Relaxed crystal structures

Sr3DyMn2O8 (Amm2), relaxed in r2SCAN:
{"group": "Amm2", "cell": {"a": 5.419, "b": 5.412, "c": 12.159}, "sites": [["Sr", "2a", 0, 0, 0], ["Sr", "2a", 0, 0, 0.2879], ["Sr", "2b", 0.5, 0, 0.4967], ["Dy", "2b", 0.5, 0, 0.7762], ["Mn", "2a", 0, 0, 0.643], ["Mn", "2b", 0.5, 0, 0.1428], ["O", "2a", 0, 0, 0.4868], ["O", "2a", 0, 0, 0.8028], ["O", "2b", 0.5, 0, 0.3005], ["O", "2b", 0.5, 0, 0.9655], ["O", "8f", 0.2589, 0.2432, 0.6484]]}

Ag4Mn3PdO6 (C2/m), relaxed in r2SCAN:
{"group": "C2/m", "cell": {"a": 5.239, "b": 2.881, "c": 23.566, "beta": 93.01}, "sites": [["Mn", "2a", 0, 0, 0], ["Mn", "4i", 0.1048, 0, 0.3708], ["Pd", "2d", 0.5, 0, 0.5], ["Ag", "4i", 0.3774, 0, 0.1379], ["Ag", "4i", 0.7223, 0, 0.2329], ["O", "4i", 0.3543, 0, 0.0423], ["O", "4i", 0.7467, 0, 0.3286], ["O", "4i", 0.4617, 0, 0.4144]]}

Sr3MnV2O8 (Pmc21), relaxed in r2SCAN:
{"group": "Pmc2_1", "cell": {"a": 11.796, "b": 5.456, "c": 5.449}, "sites": [["Sr", "2a", 0, 0.2508, 0.5], ["Sr", "4c", 0.3138, 0.2565, 0.498], ["V", "4c", 0.1635, 0.2491, -0.0002], ["Mn", "2b", 0.5, 0.1972, 0.9749], ["O", "2a", 0, 0.2383, 0.0005], ["O", "4c", 0.1615, 0.5076, 0.2539], ["O", "4c", 0.1695, 0.0058, 0.2447], ["O", "4c", 0.341, 0.2717, 0.0074], ["O", "2b", 0.5, 0.1276, 0.6222]]}

Mg2MnTi3O8 (R3m), relaxed in r2SCAN:
{"group": "R3m", "cell": {"a": 5.954, "c": 14.953}, "sites": [["Mn", "3a", 0, 0, 0.125], ["Mg", "3a", 0, 0, 0.8773], ["Mg", "3a", 0, 0, 0.5013], ["Ti", "9b", 0.5002, 0.4998, 0.0007], ["O", "3a", 0, 0, 0.2597], ["O", "3a", 0, 0, 0.7435], ["O", "9b", 0.1817, 0.8183, 0.077], ["O", "9b", 0.8209, 0.1791, 0.9241]]}

Mg2MnTi3O8 (R-3m), relaxed in r2SCAN:
{"group": "R-3m", "cell": {"a": 5.958, "c": 15.065}, "sites": [["Mg", "6c", 0, 0, 0.1232], ["Mn", "3b", 0, 0, 0.5], ["Ti", "9e", 0.5, 0, 0], ["O", "6c", 0, 0, 0.2567], ["O", "18h", 0.1764, 0.8236, 0.0739]]}

LiMnScTi3O8 (R3m), relaxed in r2SCAN:
{"group": "R3m", "cell": {"a": 5.966, "c": 15.237}, "sites": [["Mn", "3a", 0, 0, 0.125], ["Li", "3a", 0, 0, 0.8756], ["Sc", "3a", 0, 0, 0.4962], ["Ti", "9b", 0.5048, 0.4952, -0.0042], ["O", "3a", 0, 0, 0.2593], ["O", "3a", 0, 0, 0.7347], ["O", "9b", 0.1806, 0.8194, 0.0717], ["O", "9b", 0.8183, 0.1817, 0.9199]]}

CaMgMnTi3O8 (R3m), relaxed in r2SCAN:
{"group": "R3m", "cell": {"a": 5.976, "c": 15.747}, "sites": [["Mn", "3a", 0, 0, 0.13], ["Mg", "3a", 0, 0, 0.8844], ["Ca", "3a", 0, 0, 0.505], ["Ti", "9b", 0.5004, 0.4996, 0.005], ["O", "3a", 0, 0, 0.2633], ["O", "3a", 0, 0, 0.7488], ["O", "9b", 0.1756, 0.8244, 0.074], ["O", "9b", 0.8255, 0.1745, 0.9353]]}

MgZnMnTi3O8 (R3m), relaxed in r2SCAN:
{"group": "R3m", "cell": {"a": 5.944, "c": 14.958}, "sites": [["Mn", "3a", 0, 0, 0.125], ["Zn", "3a", 0, 0, 0.8768], ["Mg", "3a", 0, 0, 0.5005], ["Ti", "9b", 0.4997, 0.5003, 0.0005], ["O", "3a", 0, 0, 0.2594], ["O", "3a", 0, 0, 0.7433], ["O", "9b", 0.1815, 0.8185, 0.0764], ["O", "9b", 0.821, 0.179, 0.9235]]}

Mg2MnTi3O8 (R-3m), relaxed in r2SCAN:
{"group": "R-3m", "cell": {"a": 5.954, "c": 29.904}, "sites": [["Mn", "6c", 0, 0, 0.0622], ["Mg", "6c", 0, 0, 0.4383], ["Mg", "6c", 0, 0, 0.2496], ["Ti", "9e", 0.5, 0, 0], ["Ti", "9d", 0.5, 0, 0.5], ["O", "6c", 0, 0, 0.1296], ["O", "6c", 0, 0, 0.3714], ["O", "18h", 0.8183, 0.1817, 0.038], ["O", "18h", 0.179, 0.821, 0.4615]]}

Mg2MnTi3O8 (P213), relaxed in r2SCAN:
{"group": "P2_13", "cell": {"a": 8.497}, "sites": [["Mn", "4a", 0.2451, 0.2451, 0.2451], ["Mg", "4a", 1.005, 1.005, 1.005], ["Mg", "4a", 0.6235, 0.6235, 0.6235], ["Ti", "12b", 0.1264, 0.376, 0.8688], ["O", "4a", 0.3834, 0.3834, 0.3834], ["O", "4a", 0.8712, 0.8712, 0.8712], ["O", "12b", 0.1083, 0.1192, 0.3919], ["O", "12b", 0.1312, 0.14, 0.8634]]}
